Relaxed structures: P63/mmc Ru(0001) on Pm-3m YbHg(111)

4 cells of Ru(0001) on 1 of YbHg(111), with [1-210] along [10-1]; the film is strained by −4.7% and −4.7% in the plane and +2.2% along its normal. The learned potential PET-MAD placed the film on the substrate, for up to three pairs of terminations. DFT then relaxed up to 6 Å on each side of the interface, with the rest of the substrate held and the rest of the film rigid, and the same atoms of each slab alone.

The interface (Hg6Ru24Yb6), relaxed in r2SCAN+rVV10:
36
Lattice="5.1437 0 0 -2.5719 4.4546 0 0 0 38.4" pbc="T T F"
Yb 5.14 0 6.744
Hg -0.003 2.969 7.928
Yb 2.571 1.483 9.034
Hg -0.001 0.001 10.028
Yb 0 2.968 11.207
Hg 2.572 1.485 12.333
Yb 0 0 13.383
Hg 0.016 2.963 14.459
Yb 2.58 1.484 15.461
Hg 0.009 0.001 16.69
Yb 0.023 2.966 18.01
Hg 2.599 1.48 18.432
Ru 0.014 0.009 20.777
Ru -1.263 2.249 20.803
Ru 1.286 2.244 20.799
Ru 0.007 4.448 20.804
Ru 0.018 1.492 22.922
Ru -1.267 3.718 22.923
Ru 1.303 3.718 22.923
Ru 2.589 1.492 22.967
Ru 0.019 0.006 25.117
Ru 2.593 0.002 25.1
Ru -1.262 2.234 25.1
Ru 1.303 2.235 25.098
Ru 0.014 1.494 27.318
Ru 2.586 1.494 27.318
Ru -1.272 3.721 27.318
Ru 1.3 3.721 27.318
Ru 0.013 0.01 29.5
Ru 2.585 0.01 29.5
Ru -1.273 2.238 29.5
Ru 1.299 2.238 29.5
Ru 0.015 1.495 31.626
Ru 2.587 1.495 31.626
Ru -1.271 3.722 31.626
Ru 1.301 3.722 31.626

The strained slab of P63/mmc Ru(0001) alone (Ru24), relaxed in r2SCAN+rVV10:
24
Lattice="5.1437 0 0 -2.5719 4.4546 0 0 0 24" pbc="T T F"
Ru 0.015 0.012 6.587
Ru 2.587 0.012 6.587
Ru -1.271 2.239 6.587
Ru 1.301 2.239 6.587
Ru 0.019 1.494 8.71
Ru 2.591 1.494 8.71
Ru -1.267 3.722 8.71
Ru 1.305 3.722 8.71
Ru 0.019 0.009 10.876
Ru 2.591 0.009 10.876
Ru -1.267 2.237 10.876
Ru 1.305 2.237 10.876
Ru 0.017 1.495 13.084
Ru 2.589 1.495 13.084
Ru -1.269 3.723 13.084
Ru 1.303 3.723 13.084
Ru 0.017 0.012 15.267
Ru 2.588 0.012 15.267
Ru -1.269 2.239 15.267
Ru 1.303 2.239 15.267
Ru 0.018 1.497 17.392
Ru 2.59 1.497 17.392
Ru -1.268 3.724 17.392
Ru 1.304 3.724 17.392

The interface (Hg6Ru24Yb6), relaxed in r2SCAN+rVV10:
36
Lattice="5.1437 0 0 -2.5719 4.4546 0 0 0 38.4" pbc="T T F"
Hg 0 2.971 6.884
Yb 2.572 1.486 7.821
Hg 5.141 0.001 8.931
Yb -0.002 2.97 10.076
Hg 2.569 1.488 11.071
Yb 0 0 12.256
Hg 0 2.97 13.306
Yb 2.571 1.487 14.481
Hg 0 0.001 15.29
Yb -0.004 2.974 16.629
Hg 2.572 1.488 17.91
Yb 0 0.003 18.276
Ru -1.26 2.238 20.408
Ru 0.008 4.434 20.409
Ru 1.29 2.23 20.453
Ru -2.56 4.453 20.772
Ru 2.597 1.476 22.587
Ru -1.238 3.689 22.746
Ru 0.021 1.508 22.759
Ru 1.281 3.69 22.759
Ru -1.268 2.214 24.893
Ru 1.322 2.212 24.891
Ru -2.546 4.445 24.877
Ru 0.025 4.454 24.894
Ru 0.022 1.477 27.094
Ru 2.594 1.477 27.094
Ru -1.264 3.705 27.094
Ru 1.308 3.705 27.094
Ru -1.264 2.221 29.277
Ru 1.307 2.221 29.277
Ru -2.55 4.449 29.277
Ru 0.022 4.449 29.277
Ru 0.023 1.479 31.403
Ru 2.595 1.479 31.403
Ru -1.263 3.706 31.403
Ru 1.309 3.706 31.403
